Relaxed point defects in NdYCs2Te4 (P2/m)

Each is one defect in a periodic cell, named by the atoms that it adds and removes. Nearby atoms may have rearranged, and its site needn't be the most stable one. Unless it was free, the lattice is the bulk crystal's, which may come from another functional.

Te in place of one Nd atom (Cs12Nd5Te25Y6, charge -1), relaxed in r2SCAN:
48
Lattice="-5.3184 0 -8.9299 0 -13.8102 0 -10.6349 0 8.9275" pbc="T T T"
Te -5.325 -13.796 -8.907
Cs -2.832 -9.065 -4.586
Cs -6.562 -2.214 -4.601
Cs -6.667 -11.465 -4.504
Cs -6.667 -6.81 -4.522
Cs -2.663 -0.009 -4.472
Te -1.694 -11.139 -1.995
Te -5.318 -13.782 -1.757
Te -5.392 -9.078 -1.756
Te -9.391 -11.53 -1.729
Te -13.231 -9.276 -1.705
Te -9.362 -6.916 -1.744
Te -1.363 -6.844 -1.675
Te -13.199 -4.661 -1.703
Te -5.237 -4.544 -1.747
Te -9.351 -2.312 -1.736
Te -1.29 -2.217 -1.641
Te -13.319 -0.127 -1.534
Y -4.029 -11.381 -0.149
Nd -0.105 -9.265 -0.116
Y -11.996 -11.584 0.027
Nd -8.007 -9.208 0.015
Y -11.967 -6.969 0.004
Y -3.994 -6.846 -0.021
Nd -7.946 -4.606 -0.028
Y -3.957 -2.236 -0.04
Nd -7.975 -0.004 -0.004
Nd -15.85 -4.553 0.097
Y -11.929 -2.432 0.132
Te -2.651 -13.685 1.538
Te -14.663 -11.588 1.65
Te -6.602 -11.504 1.724
Te -10.718 -9.272 1.73
Te -2.754 -9.155 1.682
Te -14.597 -6.977 1.661
Te -6.595 -6.901 1.732
Te -10.564 -4.741 1.735
Te -2.725 -4.545 1.69
Te -6.564 -2.286 1.724
Te -10.639 -0.037 1.744
Te -14.258 -2.688 1.979
Cs -5.328 -9.211 4.46
Cs -9.286 -7.008 4.509
Cs -5.313 -4.604 4.459
Cs -9.292 -2.348 4.501
Cs -5.33 -0.004 4.465
Cs -9.391 -11.601 4.586
Cs -13.123 -4.747 4.581

Te in place of one Nd atom (Cs12Nd5Te25Y6, charge -3), relaxed in r2SCAN:
48
Lattice="-5.3184 0 -8.9299 0 -13.8102 0 -10.6349 0 8.9275" pbc="T T T"
Nd -5.341 -9.28 -8.9
Cs -10.617 -13.797 -4.454
Cs -6.605 -11.516 -4.523
Cs -6.625 -6.844 -4.501
Cs -6.489 -2.196 -4.526
Cs -10.659 -9.232 -4.435
Cs -2.693 -8.974 -4.449
Cs -10.576 -4.539 -4.445
Te -2.099 -2.684 -2.019
Te -1.573 -11.268 -1.755
Te -5.348 -13.73 -1.675
Te -9.345 -11.45 -1.688
Te -13.231 -9.241 -1.692
Te -5.308 -9.116 -1.671
Te -9.366 -6.919 -1.744
Te -13.147 -4.588 -1.727
Te -5.332 -4.62 -1.694
Te -9.285 -2.295 -1.711
Te -12.89 -13.777 -1.614
Te -1.308 -6.801 -1.606
Nd -8.012 -13.755 0.03
Y -3.97 -11.492 0.034
Nd -7.966 -9.182 0.046
Y -12.019 -6.924 0.003
Y -3.933 -6.831 0.008
Nd -7.974 -4.622 -0.011
Y -11.953 -2.297 0.101
Y -4.11 -2.189 0.143
Y -11.997 -11.465 0.17
Te -14.666 -6.806 1.545
Te -2.823 -13.777 1.716
Te -10.635 -4.719 1.681
Te -2.681 -4.494 1.728
Te -10.624 -13.783 1.808
Te -6.664 -11.462 1.802
Te -14.499 -11.381 1.83
Te -10.641 -9.138 1.789
Te -2.742 -9.145 1.768
Te -6.561 -6.868 1.786
Te -6.713 -2.303 1.782
Te -14.286 -2.424 1.994
Cs -13.3 -5.032 4.332
Cs -9.396 -2.489 4.374
Cs -13.234 -13.723 4.547
Cs -9.273 -6.924 4.562
Cs -9.407 -11.717 4.741
Te -10.418 -1.103 7.469
Nd -10.585 -4.098 8.802

Te in place of one Nd atom (Cs12Nd5Te25Y6, charge -2, atomic moments summing to 0.6 μB), relaxed in r2SCAN:
48
Lattice="-5.3184 0 -8.9299 0 -13.8102 0 -10.6349 0 8.9275" pbc="T T T"
Cs -10.608 -13.786 -4.472
Cs -6.628 -11.506 -4.539
Cs -2.694 -9.022 -4.46
Cs -6.639 -6.854 -4.505
Cs -10.571 -4.554 -4.466
Cs -6.549 -2.207 -4.537
Cs -2.71 -13.679 -4.447
Cs -10.631 -9.217 -4.448
Te -1.965 -2.576 -1.988
Te -1.508 -11.369 -1.785
Te -12.96 -13.797 -1.665
Te -5.36 -13.748 -1.686
Te -9.37 -11.468 -1.693
Te -13.218 -9.216 -1.698
Te -5.298 -9.13 -1.698
Te -9.356 -6.897 -1.735
Te -1.324 -6.84 -1.661
Te -13.151 -4.6 -1.734
Te -5.303 -4.584 -1.695
Te -9.289 -2.295 -1.717
Nd -8.017 -13.753 0.038
Y -3.948 -11.507 -0.004
Nd -0.024 -9.302 -0.009
Nd -7.958 -9.186 0.021
Y -11.984 -6.909 0.008
Y -3.947 -6.849 -0.004
Nd -7.966 -4.611 0.004
Y -12.004 -11.444 0.145
Y -11.908 -2.317 0.06
Y -4.133 -2.188 0.138
Te -14.641 -6.844 1.578
Te -2.825 -13.785 1.7
Te -2.734 -9.156 1.729
Te -10.631 -4.658 1.726
Te -2.688 -4.512 1.706
Te -10.667 -13.788 1.786
Te -6.645 -11.461 1.774
Te -14.509 -11.39 1.79
Te -10.647 -9.137 1.765
Te -6.56 -6.874 1.763
Te -6.733 -2.293 1.815
Te -14.307 -2.432 1.947
Cs -13.321 -4.97 4.376
Cs -9.264 -6.909 4.525
Cs -9.438 -2.318 4.531
Cs -9.37 -11.556 4.601
Te -10.379 -1.184 8.036
Nd -10.583 -4.329 8.839

Te in place of one Y atom (Cs12Nd6Te25Y5, charge -1), relaxed in r2SCAN:
48
Lattice="-5.3184 0 -8.9299 0 -13.8102 0 -10.6349 0 8.9275" pbc="T T T"
Nd -5.375 -13.763 -8.821
Nd -5.373 -9.257 -8.825
Cs -6.592 -11.509 -4.497
Cs -6.657 -6.929 -4.45
Cs -10.619 -4.604 -4.417
Cs -6.66 -2.278 -4.449
Te -9.071 -11.511 -1.81
Te -13.403 -8.935 -1.778
Te -13.404 -0.279 -1.773
Te -1.404 -11.513 -1.713
Te -5.285 -9.197 -1.686
Te -9.351 -6.906 -1.718
Te -1.376 -6.919 -1.71
Te -5.266 -4.602 -1.719
Te -9.358 -2.3 -1.721
Te -1.379 -2.286 -1.716
Te -5.285 -0.013 -1.689
Te -13.211 -4.605 -1.636
Te -11.989 -11.515 -1.534
Y -4.029 -11.509 -0.007
Y -3.975 -6.9 -0.005
Nd -15.942 -4.602 0.013
Nd -7.957 -4.602 -0.014
Y -3.977 -2.307 -0.004
Nd -8.011 -9.144 0.115
Y -11.921 -6.902 0.107
Y -11.913 -2.303 0.115
Nd -8.009 -0.064 0.113
Te -14.688 -11.509 1.743
Te -2.78 -9.196 1.735
Te -6.554 -6.851 1.749
Te -10.662 -4.606 1.707
Te -2.707 -4.601 1.721
Te -2.784 -0.011 1.735
Te -6.594 -11.51 1.751
Te -10.61 -9.058 1.774
Te -14.595 -6.89 1.774
Te -14.595 -2.316 1.777
Te -6.553 -2.35 1.753
Te -10.61 -0.146 1.775
Cs -13.263 -13.768 4.419
Cs -9.363 -11.505 4.394
Cs -13.263 -9.247 4.419
Cs -9.312 -6.744 4.449
Cs -9.314 -2.454 4.449
Cs -5.371 -13.806 4.48
Cs -5.367 -9.213 4.479
Cs -13.279 -4.606 4.484

Te in place of one Y atom (Cs12Nd6Te25Y5, charge -3), relaxed in r2SCAN:
48
Lattice="-5.3184 0 -8.9299 0 -13.8102 0 -10.6349 0 8.9275" pbc="T T T"
Te -4.216 -11.482 -6.862
Cs -6.613 -6.967 -4.459
Cs -6.603 -2.231 -4.469
Cs -10.613 -4.598 -4.422
Cs -10.688 -13.7 -4.338
Cs -6.766 -11.505 -4.349
Cs -10.718 -9.315 -4.324
Te -13.395 -8.634 -1.862
Te -13.363 -0.675 -1.919
Te -9.169 -11.507 -1.675
Te -1.481 -11.492 -1.729
Te -5.229 -9.177 -1.66
Te -9.283 -6.884 -1.737
Te -1.355 -6.905 -1.677
Te -13.201 -4.619 -1.661
Te -5.199 -4.598 -1.715
Te -9.27 -2.328 -1.738
Te -1.343 -2.272 -1.681
Te -5.229 -0.022 -1.664
Te -13.165 -11.582 -1.548
Nd -8.016 -13.783 0.037
Nd -15.712 -13.606 -0.045
Nd -15.789 -9.354 0.002
Nd -8.019 -9.232 0.041
Y -3.928 -6.931 0.033
Nd -15.906 -4.591 0.015
Nd -7.862 -4.604 -0.003
Y -3.917 -2.26 0.034
Y -3.985 -11.509 0.05
Y -11.894 -6.885 0.081
Y -11.869 -2.343 0.087
Te -2.66 -13.8 1.705
Te -2.698 -9.201 1.724
Te -10.614 -4.622 1.664
Te -6.584 -11.511 1.783
Te -10.605 -8.999 1.765
Te -14.562 -6.891 1.784
Te -6.515 -6.886 1.767
Te -2.652 -4.595 1.752
Te -14.547 -2.285 1.76
Te -6.515 -2.314 1.762
Te -10.612 -0.209 1.751
Cs -9.572 -11.525 4.212
Cs -13.246 -13.809 4.45
Cs -9.325 -6.663 4.39
Cs -9.352 -2.582 4.355
Cs -13.24 -9.185 4.454
Cs -13.229 -4.595 4.489

Te in place of one Y atom (Cs12Nd6Te25Y5, charge -2, atomic moments summing to 0.6 μB), relaxed in r2SCAN:
48
Lattice="-5.3184 0 -8.9299 0 -13.8102 0 -10.6349 0 8.9275" pbc="T T T"
Te -4.178 -11.472 -6.983
Cs -6.615 -6.944 -4.454
Cs -6.602 -2.247 -4.464
Cs -10.614 -13.769 -4.403
Cs -6.664 -11.501 -4.358
Cs -10.648 -9.244 -4.385
Cs -10.609 -4.595 -4.437
Te -13.343 -0.596 -1.911
Te -1.485 -11.483 -1.759
Te -13.392 -8.752 -1.844
Te -9.183 -11.508 -1.748
Te -5.231 -9.172 -1.663
Te -9.303 -6.884 -1.73
Te -1.371 -6.875 -1.707
Te -13.191 -4.623 -1.656
Te -5.208 -4.593 -1.717
Te -9.287 -2.329 -1.727
Te -1.361 -2.291 -1.715
Te -5.229 -0.022 -1.666
Te -13.196 -11.625 -1.076
Nd -15.842 -13.677 -0.078
Nd -8.028 -13.775 0.023
Y -4.01 -11.505 0.027
Nd -15.921 -9.267 -0.026
Nd -8.034 -9.24 0.025
Y -3.946 -6.911 0.027
Nd -15.907 -4.583 0.011
Nd -7.867 -4.605 -0.004
Y -3.932 -2.271 0.027
Y -11.882 -6.901 0.082
Y -11.85 -2.335 0.107
Te -2.659 -13.789 1.698
Te -2.701 -9.204 1.723
Te -14.575 -6.902 1.747
Te -10.621 -4.63 1.678
Te -2.654 -4.591 1.743
Te -14.555 -2.269 1.736
Te -6.524 -2.309 1.746
Te -6.584 -11.51 1.776
Te -10.605 -9.046 1.773
Te -6.527 -6.892 1.751
Te -10.601 -0.171 1.772
Cs -9.411 -11.518 4.355
Cs -13.244 -9.161 4.433
Cs -9.299 -6.708 4.409
Cs -9.325 -2.557 4.359
Cs -13.249 -0.008 4.429
Cs -13.264 -4.591 4.458

Cs in place of one Te atom (Cs13Nd6Te23Y6, charge +3), loosely relaxed in r2SCAN:
48
Lattice="-5.3184 0 -8.9299 0 -13.8102 0 -10.6349 0 8.9275" pbc="T T T"
Cs -6.625 -11.481 -4.485
Cs -10.608 -9.205 -4.459
Cs -10.609 -4.607 -4.459
Cs -6.631 -2.333 -4.482
Cs -10.56 -0.004 -4.479
Cs -2.705 -9.194 -4.422
Cs -6.639 -6.907 -4.397
Cs -2.705 -4.617 -4.421
Te -13.395 -4.895 -1.852
Te -13.393 -8.909 -1.85
Te -4.987 -0.006 -1.823
Te -1.332 -11.495 -1.71
Te -5.279 -9.245 -1.667
Te -9.391 -6.905 -1.675
Te -1.43 -6.906 -1.7
Te -5.279 -4.568 -1.665
Te -1.331 -2.319 -1.709
Te -9.432 -11.615 -1.593
Te -9.437 -2.197 -1.575
Te -13.129 -0.004 -1.626
Y -12.22 -11.089 -0.371
Y -12.22 -2.724 -0.359
Nd -7.503 -0.002 -0.3
Y -3.904 -11.461 0.046
Nd -7.971 -9.213 0.005
Y -4.049 -6.907 0.009
Nd -7.968 -4.602 0.01
Y -3.899 -2.354 0.049
Nd -15.936 0 0.017
Nd -0.088 -9.144 0.058
Y -11.952 -6.904 0.079
Nd -0.087 -4.666 0.06
Cs -10.685 -13.789 1.621
Te -6.653 -11.594 1.721
Te -14.432 -11.514 1.677
Te -10.762 -9.354 1.661
Te -2.73 -9.188 1.75
Te -10.76 -4.466 1.668
Te -14.436 -2.297 1.682
Te -6.644 -2.219 1.723
Te -2.661 0 1.716
Te -14.571 -6.906 1.764
Te -6.643 -6.908 1.76
Te -2.73 -4.629 1.754
Cs -9.534 -6.909 4.247
Cs -13.238 -0.002 4.502
Cs -9.216 -11.38 4.604
Cs -9.219 -2.425 4.598

Cs in place of one Nd atom (Cs13Nd5Te24Y6, charge -2), relaxed in r2SCAN:
48
Lattice="-5.3184 0 -8.9299 0 -13.8102 0 -10.6349 0 8.9275" pbc="T T T"
Cs -6.591 -11.533 -4.546
Cs -2.661 -8.948 -4.471
Cs -6.664 -6.91 -4.505
Cs -2.661 -4.874 -4.469
Cs -6.59 -2.286 -4.544
Cs -2.661 -0.002 -4.467
Te -1.589 -11.264 -1.878
Te -1.588 -2.555 -1.883
Te -9.377 -6.909 -1.776
Te -12.933 -0.002 -1.761
Te -5.314 -0.003 -1.751
Te -9.295 -11.483 -1.738
Te -13.226 -9.215 -1.727
Te -5.312 -9.158 -1.719
Te -5.313 -4.658 -1.72
Te -13.227 -4.601 -1.728
Te -9.296 -2.335 -1.739
Te -1.347 -6.908 -1.643
Y -11.945 -11.51 0.021
Y -4.012 -11.514 -0.028
Nd -0.003 -9.279 -0.006
Nd -7.978 -9.193 -0.005
Y -11.963 -6.908 -0.012
Y -3.992 -6.907 0.002
Nd -7.978 -4.623 -0.004
Nd -0.004 -4.537 -0.002
Y -11.944 -2.308 0.019
Y -4.013 -2.3 -0.03
Nd -7.977 -0.003 -0.005
Cs -0.003 -0.001 -0.002
Te -14.609 -6.908 1.63
Te -6.661 -11.481 1.731
Te -10.64 -9.156 1.712
Te -2.733 -9.215 1.718
Te -10.643 -4.661 1.712
Te -2.732 -4.598 1.718
Te -6.661 -2.332 1.731
Te -10.644 -0.004 1.733
Te -6.579 -6.908 1.763
Te -3.022 -0.005 1.757
Te -14.366 -11.255 1.877
Te -14.369 -2.549 1.865
Cs -9.369 -11.527 4.533
Cs -5.319 -9.252 4.458
Cs -9.294 -6.906 4.494
Cs -5.319 -4.564 4.459
Cs -9.367 -2.287 4.534
Cs -5.317 -0.002 4.455

Cs in place of one Y atom (Cs13Nd6Te24Y5, charge -2), loosely relaxed in r2SCAN:
48
Lattice="-5.3184 0 -8.9299 0 -13.8102 0 -10.6349 0 8.9275" pbc="T T T"
Te -4.309 -11.516 -7.095
Cs -6.645 -11.509 -4.47
Cs -6.646 -6.957 -4.471
Cs -6.645 -2.253 -4.471
Cs -10.679 -13.793 -4.41
Cs -10.678 -9.225 -4.411
Cs -10.631 -4.605 -4.437
Te -13.45 -8.892 -1.873
Te -13.457 -0.332 -1.894
Te -8.982 -11.513 -1.846
Te -1.412 -11.516 -1.765
Te -9.327 -6.913 -1.765
Te -9.329 -2.3 -1.76
Te -5.21 -9.181 -1.715
Te -1.42 -6.86 -1.743
Te -5.286 -4.604 -1.742
Te -1.425 -2.35 -1.743
Te -5.209 -0.027 -1.714
Te -13.216 -4.606 -1.64
Cs -11.964 -11.513 -0.01
Y -3.986 -11.51 -0.007
Nd -7.956 -9.204 0.013
Nd -0.019 -9.208 -0.026
Y -11.96 -6.934 -0.01
Y -3.987 -6.895 -0.009
Nd -15.951 -4.605 -0.002
Nd -7.98 -4.605 -0.014
Y -11.963 -2.277 -0.009
Y -3.987 -2.314 -0.006
Nd -7.956 -0.007 0.011
Nd -0.017 -0.009 -0.028
Te -10.714 -4.605 1.628
Te -6.561 -11.514 1.75
Te -2.763 -9.18 1.7
Te -14.599 -6.913 1.74
Te -6.55 -6.858 1.728
Te -2.689 -4.605 1.73
Te -14.594 -2.3 1.74
Te -6.553 -2.347 1.728
Te -2.764 -0.029 1.701
Te -10.475 -8.888 1.866
Te -10.476 -0.32 1.86
Cs -13.245 -13.797 4.394
Cs -13.244 -9.23 4.393
Cs -13.293 -4.609 4.419
Cs -9.305 -11.511 4.454
Cs -9.304 -6.599 4.452
Cs -9.306 -2.607 4.459

Nd in place of one Te atom (Cs12Nd7Te23Y6, charge +1, atomic moments summing to 1.8 μB), relaxed in r2SCAN:
48
Lattice="-5.3184 0 -8.9299 0 -13.8102 0 -10.6349 0 8.9275" pbc="T T T"
Nd -5.348 -4.602 -8.842
Cs -6.125 -11.508 -4.792
Cs -2.808 -4.607 -4.456
Cs -6.746 -6.938 -4.409
Cs -10.683 -4.609 -4.411
Cs -6.74 -2.269 -4.409
Cs -2.629 -9.055 -4.322
Cs -2.641 -0.142 -4.332
Te -8.69 -11.516 -2.151
Te -1.464 -11.517 -1.724
Te -5.235 -9.17 -1.684
Te -9.447 -6.93 -1.671
Te -1.439 -6.793 -1.737
Te -13.302 -4.606 -1.662
Te -5.357 -4.607 -1.656
Te -1.448 -2.413 -1.727
Te -9.448 -2.285 -1.676
Te -5.235 -0.043 -1.683
Te -13.327 -13.639 -1.498
Te -13.327 -9.378 -1.526
Y -11.215 -11.524 -0.73
Nd -0.262 -9.105 -0.059
Y -4.048 -11.511 0.021
Nd -7.901 -9.182 -0.014
Y -12.04 -6.919 0.045
Y -4.051 -6.863 0.048
Nd -8.078 -4.606 0.041
Nd -0.266 -0.105 -0.043
Nd -7.907 -0.032 -0.008
Y -12.029 -2.298 0.055
Y -4.063 -2.342 0.052
Nd -13.535 -11.482 1.226
Te -10.769 -13.628 1.587
Te -10.782 -9.409 1.575
Te -2.802 -13.803 1.77
Te -6.661 -11.508 1.758
Te -2.796 -9.216 1.762
Te -14.639 -7.002 1.771
Te -6.652 -6.894 1.767
Te -10.769 -4.614 1.782
Te -2.756 -4.603 1.772
Te -6.658 -2.321 1.776
Te -14.632 -2.221 1.767
Cs -9.405 -11.513 4.472
Cs -5.363 -9.192 4.455
Cs -9.352 -6.979 4.497
Cs -9.362 -2.226 4.502
Cs -5.376 -0.022 4.456

Nd in place of one Te atom (Cs12Nd7Te23Y6, charge +3, atomic moments summing to 1.2 μB), relaxed in r2SCAN:
48
Lattice="-5.3184 0 -8.9299 0 -13.8102 0 -10.6349 0 8.9275" pbc="T T T"
Nd -5.38 -9.143 -8.877
Nd -5.371 -4.662 -8.883
Cs -6.577 -11.508 -4.437
Cs -10.557 -9.222 -4.385
Cs -2.699 -9.196 -4.427
Cs -6.597 -6.904 -4.368
Cs -10.554 -4.596 -4.391
Cs -2.694 -4.602 -4.422
Cs -6.573 -2.297 -4.441
Cs -10.481 -0.002 -4.421
Te -13.472 -4.927 -1.956
Te -13.277 -13.77 -1.86
Te -13.477 -8.906 -1.942
Te -1.343 -11.46 -1.695
Te -9.321 -6.903 -1.675
Te -1.43 -6.9 -1.659
Te -1.335 -2.342 -1.692
Te -5.022 0 -1.736
Te -5.267 -9.236 -1.622
Te -5.264 -4.569 -1.618
Te -9.448 -11.75 -1.356
Te -9.462 -2.064 -1.324
Y -12.182 -10.942 -0.357
Y -12.159 -2.941 -0.32
Nd -7.438 -13.803 -0.029
Y -11.986 -6.922 -0.028
Y -3.876 -11.444 0.089
Nd -7.948 -9.192 0.074
Y -4.018 -6.907 0.072
Nd -7.936 -4.628 0.086
Y -3.872 -2.359 0.091
Nd -11.599 -0.036 0.709
Te -10.763 -9.185 1.645
Te -2.618 -13.807 1.741
Te -14.301 -11.65 1.675
Te -10.745 -4.664 1.672
Te -14.286 -2.15 1.667
Te -6.532 -11.505 1.826
Te -2.676 -9.188 1.801
Te -14.56 -6.903 1.758
Te -6.61 -6.911 1.832
Te -2.669 -4.619 1.795
Te -6.533 -2.296 1.824
Cs -9.552 -6.916 4.283
Cs -9.351 -11.384 4.421
Cs -9.323 -2.417 4.45
Cs -13.142 -13.809 4.634
Nd -10.641 -13.798 8.88

Nd in place of one Te atom (Cs12Nd7Te23Y6, charge +5), loosely relaxed in r2SCAN:
48
Lattice="-5.3184 0 -8.9299 0 -13.8102 0 -10.6349 0 8.9275" pbc="T T T"
Cs -6.536 -11.49 -4.468
Cs -6.539 -2.328 -4.467
Cs -10.481 -0.01 -4.466
Cs -10.572 -9.192 -4.373
Cs -2.724 -9.203 -4.401
Cs -6.613 -6.908 -4.352
Cs -10.573 -4.627 -4.374
Cs -2.731 -4.609 -4.397
Te -13.499 -8.827 -1.926
Te -13.489 -4.971 -1.923
Te -4.918 -0.004 -1.79
Te -1.295 -11.479 -1.695
Te -1.467 -6.904 -1.672
Te -1.293 -2.336 -1.693
Te -13.155 0 -1.697
Te -5.29 -9.244 -1.615
Te -9.35 -6.906 -1.617
Te -5.296 -4.573 -1.605
Te -9.484 -11.714 -1.351
Te -9.494 -2.092 -1.315
Y -12.371 -10.844 -0.337
Y -12.357 -2.969 -0.311
Nd -7.27 -0.003 -0.073
Nd -0.073 0 0.039
Y -3.845 -11.424 0.068
Nd -7.908 -9.143 0.106
Nd -0.14 -9.112 0.091
Y -11.987 -6.904 0.06
Y -4.028 -6.909 0.065
Nd -7.91 -4.675 0.116
Nd -0.13 -4.696 0.091
Y -3.842 -2.391 0.07
Nd -10.936 -13.787 0.253
Te -10.788 -9.302 1.641
Te -14.376 -11.578 1.677
Te -10.788 -4.531 1.659
Te -14.385 -2.234 1.685
Te -2.644 -0.002 1.749
Te -6.547 -11.524 1.799
Te -2.724 -9.179 1.821
Te -14.567 -6.908 1.778
Te -2.721 -4.638 1.817
Te -6.541 -2.29 1.799
Te -6.633 -6.912 1.868
Cs -9.669 -6.908 4.23
Cs -9.286 -11.364 4.488
Cs -9.286 -2.444 4.488
Cs -13.095 -0.002 4.495

Nd in place of one Te atom (Cs12Nd7Te23Y6, charge -1, atomic moments summing to 1 μB), loosely relaxed in r2SCAN:
48
Lattice="-5.3184 0 -8.9299 0 -13.8102 0 -10.6349 0 8.9275" pbc="T T T"
Nd -5.327 0 -8.896
Cs -10.656 -13.806 -4.428
Cs -6.725 -11.503 -4.398
Cs -10.608 -9.192 -4.405
Cs -2.713 -9.224 -4.423
Cs -6.641 -6.911 -4.439
Cs -10.584 -4.625 -4.402
Cs -2.723 -4.591 -4.428
Cs -6.708 -2.297 -4.407
Te -5.003 -13.806 -1.876
Te -13.366 -9.027 -1.81
Te -1.477 -6.905 -1.751
Te -13.359 -4.807 -1.82
Te -1.328 -11.521 -1.742
Te -5.296 -9.213 -1.687
Te -9.345 -6.909 -1.658
Te -5.301 -4.596 -1.683
Te -1.329 -2.291 -1.744
Te -9.437 -11.591 -1.597
Te -9.435 -2.223 -1.59
Te -13.054 -13.802 -1.408
Nd -7.467 -13.807 -0.074
Y -12.242 -11.137 -0.054
Y -12.245 -2.675 -0.092
Y -3.971 -11.513 0.01
Nd -0.112 -9.169 0.023
Y -11.987 -6.915 0.018
Y -4.045 -6.909 0.029
Nd -0.109 -4.648 0.017
Y -3.963 -2.299 0.01
Nd -7.985 -9.253 0.058
Nd -7.987 -4.575 0.056
Nd -10.294 -0.008 0.609
Te -14.592 -6.91 1.745
Te -10.733 -4.584 1.746
Te -2.735 -4.632 1.749
Te -2.69 -0.004 1.739
Te -14.678 -11.448 1.785
Te -6.483 -11.442 1.797
Te -10.719 -9.218 1.757
Te -2.739 -9.18 1.752
Te -6.64 -6.906 1.787
Te -14.671 -2.368 1.776
Te -6.498 -2.361 1.789
Cs -13.078 -0.004 4.307
Cs -9.456 -6.886 4.373
Cs -9.204 -11.518 4.491
Cs -9.228 -2.315 4.493

Nd in place of one Te atom (Cs12Nd7Te23Y6, charge -3), relaxed in r2SCAN:
48
Lattice="-5.3184 0 -8.9299 0 -13.8102 0 -10.6349 0 8.9275" pbc="T T T"
Cs -6.589 -6.969 -4.502
Cs -6.585 -2.24 -4.508
Cs -6.768 -11.521 -4.443
Cs -2.6 -0.164 -4.365
Te -13.226 -9.144 -1.863
Te -13.223 -0.075 -1.874
Te -9.373 -11.516 -1.774
Te -1.444 -11.507 -1.838
Te -9.337 -6.902 -1.776
Te -9.34 -2.307 -1.771
Te -5.284 -9.208 -1.693
Te -1.329 -6.949 -1.681
Te -13.248 -4.607 -1.749
Te -5.247 -4.6 -1.711
Te -1.323 -2.255 -1.671
Te -5.285 -0.002 -1.697
Y -12.141 -11.522 -0.135
Nd -8.046 -13.788 -0.003
Y -3.926 -11.51 -0.009
Nd -15.834 -9.438 0.05
Nd -8.05 -9.236 -0.005
Y -11.999 -6.951 -0.039
Y -3.931 -6.947 0.001
Nd -15.923 -4.602 0.022
Nd -7.964 -4.602 -0.024
Y -12.005 -2.26 -0.041
Y -3.928 -2.256 0.004
Nd -15.819 -13.566 0.058
Te -10.742 -13.806 1.683
Te -2.728 -13.8 1.724
Te -6.622 -11.511 1.722
Te -10.739 -9.219 1.686
Te -2.729 -9.22 1.728
Te -14.53 -6.907 1.737
Te -6.612 -6.908 1.712
Te -10.694 -4.605 1.651
Te -2.704 -4.602 1.742
Te -14.524 -2.295 1.739
Te -6.609 -2.304 1.719
Nd -14.569 -11.528 2.007
Cs -5.292 -13.806 4.419
Cs -9.388 -11.511 4.442
Cs -5.301 -9.219 4.423
Cs -9.368 -6.901 4.431
Cs -5.329 -4.605 4.45
Cs -9.375 -2.318 4.429
Cs -13.238 -9.055 4.542
Cs -13.24 -4.601 4.492

Nd in place of one Te atom (Cs12Nd7Te23Y6, charge +2, atomic moments summing to 1.5 μB), relaxed in r2SCAN:
48
Lattice="-5.3184 0 -8.9299 0 -13.8102 0 -10.6349 0 8.9275" pbc="T T T"
Nd -5.369 -9.157 -8.882
Nd -5.363 -4.648 -8.885
Cs -6.624 -11.523 -4.391
Cs -10.559 -9.194 -4.395
Cs -2.663 -9.199 -4.427
Cs -6.581 -6.906 -4.388
Cs -10.551 -4.624 -4.399
Cs -2.655 -4.601 -4.428
Cs -6.619 -2.286 -4.394
Cs -10.506 -0.005 -4.42
Cs -2.624 -13.804 -4.252
Te -13.489 -8.921 -1.973
Te -13.48 -4.903 -1.973
Te -13.206 -13.794 -1.779
Te -1.328 -11.482 -1.689
Te -9.312 -6.91 -1.692
Te -1.419 -6.904 -1.666
Te -1.322 -2.323 -1.688
Te -5.142 -0.001 -1.657
Te -5.246 -9.232 -1.64
Te -5.244 -4.579 -1.642
Te -9.428 -11.707 -1.425
Te -9.436 -2.097 -1.406
Y -12.183 -10.979 -0.389
Y -12.162 -2.871 -0.371
Y -11.989 -6.918 -0.059
Nd -15.913 -13.802 -0.022
Y -3.901 -11.479 0.077
Nd -7.947 -9.211 0.054
Y -4.006 -6.906 0.064
Nd -7.939 -4.61 0.054
Y -3.895 -2.33 0.078
Nd -7.615 0.001 0.17
Nd -11.473 -0.023 0.883
Te -10.763 -9.189 1.617
Te -10.754 -4.648 1.62
Te -14.312 -11.613 1.697
Te -14.549 -6.903 1.746
Te -14.299 -2.19 1.688
Te -2.605 0.001 1.748
Te -6.494 -11.444 1.848
Te -2.669 -9.196 1.786
Te -6.609 -6.909 1.801
Te -2.666 -4.612 1.785
Te -6.491 -2.37 1.844
Cs -9.541 -6.906 4.253
Cs -9.339 -11.48 4.374
Cs -9.325 -2.324 4.385

Nd in place of one Te atom (Cs12Nd7Te23Y6, charge +4, atomic moments summing to 0.7 μB), loosely relaxed in r2SCAN:
48
Lattice="-5.3184 0 -8.9299 0 -13.8102 0 -10.6349 0 8.9275" pbc="T T T"
Nd -5.387 -4.685 -8.867
Cs -6.538 -11.509 -4.459
Cs -6.541 -2.305 -4.457
Cs -10.558 -9.21 -4.383
Cs -2.71 -9.188 -4.414
Cs -6.611 -6.909 -4.372
Cs -10.555 -4.603 -4.384
Cs -2.708 -4.624 -4.417
Cs -10.504 -0.005 -4.421
Te -13.456 -8.888 -1.918
Te -13.453 -4.927 -1.914
Te -1.341 -11.434 -1.679
Te -9.339 -6.909 -1.658
Te -1.421 -6.906 -1.667
Te -1.341 -2.384 -1.678
Te -5.065 -0.002 -1.721
Te -5.258 -9.231 -1.637
Te -5.259 -4.585 -1.636
Te -9.548 -11.772 -1.258
Te -9.547 -2.038 -1.249
Y -12.076 -10.656 -0.185
Y -12.086 -3.146 -0.189
Nd -0.073 -0.002 -0.077
Y -11.988 -6.905 0.001
Nd -7.465 -0.001 0.039
Y -3.886 -11.443 0.084
Nd -7.892 -9.169 0.075
Nd -0.068 -9.127 0.058
Y -4.002 -6.908 0.068
Nd -7.895 -4.645 0.074
Y -3.886 -2.371 0.083
Nd -11.834 -13.807 0.262
Te -14.202 -11.701 1.614
Te -14.21 -2.114 1.617
Te -2.624 -0.002 1.735
Te -6.524 -11.487 1.822
Te -2.669 -9.191 1.798
Te -10.67 -9.045 1.762
Te -14.557 -6.907 1.775
Te -6.589 -6.905 1.827
Te -10.676 -4.761 1.754
Te -2.67 -4.623 1.798
Te -6.523 -2.326 1.822
Cs -9.345 -11.287 4.406
Cs -9.459 -6.901 4.357
Cs -9.347 -2.537 4.401
Cs -13.138 -0.002 4.611
Te -8.158 -0.009 6.83
